Relaxed surfaces of Ba11Mg8Bi14 (C2/m)

Miller indices refer to the conventional cell with roughly a = 28.9 Å, b = 4.9 Å, c = 17.1 Å, beta = 91.3°. A slab's termination, or an adsorbate's site, needn't be the most stable one. Unless it was free, the lattice is the bulk crystal's, which may come from another functional.

A (100) slab (11 Ba, 14 Bi and 8 Mg atoms), relaxed in r2SCAN with the first 15 atoms held:
33
Lattice="4.905 0 0 0 17.1136 0 0 0 28.8519" pbc="T T F"
Ba 0 15.278 11.91
Ba 2.452 9.144 12.149
Bi 2.452 12.564 12.234
Bi 2.452 5.254 12.5
Mg 0 6.653 12.834
Ba 0 2.696 13.09
Bi 2.452 0.072 13.642
Mg 0 11.773 13.788
Bi 0 8.931 14.604
Mg 2.452 14.264 14.702
Ba 2.452 6.417 16.097
Bi 0 13.505 16.175
Ba 0 0 16.431
Bi 0 3.608 16.686
Ba 2.452 10.697 16.765
Mg 0 16.522 8.331
Bi 2.452 8.893 8.396
Bi 2.452 15.052 8.896
Ba 2.452 4.733 9.118
Ba 0 11.937 9.441
Bi 0 2.056 9.503
Bi 0 7.556 9.821
Mg 2.452 0.639 10.42
Mg 2.452 2.854 18.12
Bi 0 8.161 18.418
Bi 2.452 17.046 19.125
Mg 0 5.286 19.153
Ba 0 14.378 19.626
Mg 0 10.63 19.85
Bi 2.452 11.847 20.503
Ba 0 1.92 20.715
Bi 2.452 4.507 20.679
Ba 2.452 7.979 20.835

A (100) slab (11 Ba, 14 Bi and 8 Mg atoms), relaxed in r2SCAN with the first 14 atoms held:
33
Lattice="4.905 0 0 0 17.1136 0 0 0 30.9407" pbc="T T F"
Bi 0 4.206 12.431
Ba 0 7.626 12.516
Ba 2.452 1.492 12.755
Mg 0 16.273 14.176
Bi 2.452 9.179 14.824
Bi 2.452 14.997 15.166
Ba 2.452 4.697 15.299
Ba 0 12.073 15.641
Bi 0 1.772 15.775
Bi 0 7.591 16.116
Mg 2.452 0.497 16.765
Ba 0 15.278 18.185
Ba 2.452 9.144 18.425
Bi 2.452 12.564 18.51
Ba 0 5.94 8.354
Bi 2.452 3.212 8.487
Ba 2.452 16.981 8.505
Bi 2.452 7.734 9.909
Mg 0 2.507 10.022
Mg 2.452 4.993 10.938
Bi 0 16.627 10.902
Mg 2.452 10.129 11.578
Ba 2.452 13.978 11.847
Bi 0 11.516 12.058
Bi 2.452 5.343 18.71
Ba 0 2.65 19.282
Mg 0 6.636 19.575
Bi 2.452 0.201 19.665
Mg 0 11.854 19.971
Bi 0 9.109 21.023
Mg 2.452 14.637 20.956
Bi 0 13.724 22.234
Ba 2.452 11.137 22.542

A (001) slab (11 Ba, 14 Bi and 8 Mg atoms), relaxed in r2SCAN with the first 17 atoms held:
33
Lattice="4.905 0 0 -2.4525 14.4762 0 0 0 32.8754" pbc="T T F"
Ba 2.452 9.913 12.403
Bi 0 6.888 12.611
Ba 0 3.275 13.449
Mg 0 12.68 13.482
Bi 2.452 14.135 14.276
Bi 0 10.173 15.123
Ba 2.452 7.293 15.546
Bi 2.452 3.805 16.021
Mg 2.452 11.707 15.951
Ba 2.452 0.182 17.098
Mg 0 3.438 17.411
Bi 0 6.408 18.42
Ba 0 10.007 18.54
Bi 2.452 12.456 18.811
Bi 0 1.614 19.647
Ba 2.452 4.063 19.918
Bi 2.452 7.662 20.038
Ba 2.452 10.734 8.034
Bi 2.452 7.4 8.694
Ba 0 4.674 8.97
Mg 0 8.329 10.032
Bi 0 11.686 10.343
Bi 2.452 2.825 10.653
Ba 0 0.056 10.784
Mg 2.452 5.846 11.376
Mg 2.452 10.636 21.181
Ba 0 13.774 21.37
Bi 0 9.896 22.298
Mg 0 2.423 22.619
Ba 0 6.454 22.769
Bi 2.452 4.006 23.429
Bi 2.452 14.314 24.007
Mg 2.452 1.287 24.511

A (101) slab (22 Ba, 28 Bi and 16 Mg atoms), relaxed in r2SCAN with the first 39 atoms held:
66
Lattice="4.905 0 0 0 33.9799 0 0 0 32.6541" pbc="T T F"
Ba 2.452 7.822 12.166
Bi 2.452 19.365 12.362
Mg 2.452 16.423 12.588
Ba 0 32.547 12.665
Mg 0 26.273 12.959
Mg 2.452 29.18 13.176
Mg 0 5.049 13.547
Ba 2.452 22.906 13.469
Bi 0 2.108 13.772
Ba 0 13.651 13.968
Bi 2.452 10.871 14.082
Bi 2.452 26.448 14.564
Bi 2.452 5.958 15.035
Ba 0 18.396 15.064
Mg 2.452 2.966 15.19
Bi 2.452 31.642 15.189
Bi 2.452 15.63 15.436
Ba 0 29.167 15.907
Bi 0 22.068 15.958
Ba 0 8.659 16.119
Mg 2.452 12.929 16.449
Ba 0 0 16.711
Mg 2.452 21.051 16.974
Ba 0 25.321 17.304
Ba 0 4.813 17.516
Bi 0 11.912 17.465
Bi 2.452 18.35 17.987
Bi 2.452 2.338 18.234
Mg 2.452 31.014 18.233
Ba 0 15.584 18.359
Bi 2.452 28.022 18.388
Bi 2.452 7.531 18.859
Bi 2.452 23.109 19.341
Ba 0 20.329 19.455
Bi 0 31.872 19.651
Mg 0 28.931 19.876
Ba 2.452 11.074 19.954
Mg 2.452 4.8 20.247
Mg 0 7.707 20.464
Bi 0 19.571 8.137
Ba 2.452 17.254 8.673
Bi 2.452 9.82 9.103
Mg 0 8.346 9.425
Ba 2.452 21.674 9.456
Ba 2.452 26.589 10.384
Ba 2.452 12.86 10.624
Bi 0 5.675 10.681
Bi 0 15.539 10.925
Mg 0 18.772 10.938
Bi 0 24.13 10.905
Ba 2.452 3.401 11.302
Bi 0 29.141 11.583
Bi 0 10.453 11.946
Ba 0 1.68 20.611
Mg 2.452 17.545 20.939
Bi 2.452 14.514 20.999
Ba 2.452 26.161 21.379
Bi 0 23.473 21.52
Bi 0 4.941 21.664
Mg 0 15.578 22.131
Ba 2.452 30.557 22.104
Bi 0 18.424 22.437
Bi 0 28.305 22.779
Ba 2.452 21.006 22.984
Mg 0 25.6 24.062
Bi 2.452 24.129 24.372

A (201) slab (11 Ba, 14 Bi and 8 Mg atoms), relaxed in r2SCAN with the first 13 atoms held:
33
Lattice="4.905 0 0 -2.4525 22.6759 0 0 0 26.9726" pbc="T T F"
Bi 2.452 2.036 11.439
Mg 2.452 16.472 11.955
Bi 2.452 6.994 12.116
Ba 0 13.175 12.443
Bi 2.452 19.356 12.77
Mg 2.452 9.878 12.93
Bi 0 1.638 13.447
Mg 0 7.376 13.817
Ba 2.452 4.307 14.233
Bi 0 10.234 14.549
Bi 2.452 14.899 14.636
Ba 0 21.565 14.665
Ba 0 17.474 14.751
Mg 2.452 0.786 8.232
Bi 0 2.314 8.438
Ba 2.452 18.049 8.508
Bi 0 20.518 8.546
Ba 0 9.252 10.179
Bi 0 16.152 10.393
Ba 2.452 22.049 10.548
Bi 2.452 11.518 10.568
Ba 0 4.646 10.846
Mg 0 19.019 11.106
Bi 0 5.794 16.292
Ba 2.452 8.237 16.45
Mg 0 2.838 16.463
Ba 0 13.35 16.518
Bi 2.452 19.536 16.959
Bi 2.452 1.514 17.278
Mg 2.452 16.356 17.46
Mg 0 18.562 18.294
Ba 2.452 22.44 18.751
Bi 0 15.839 18.901
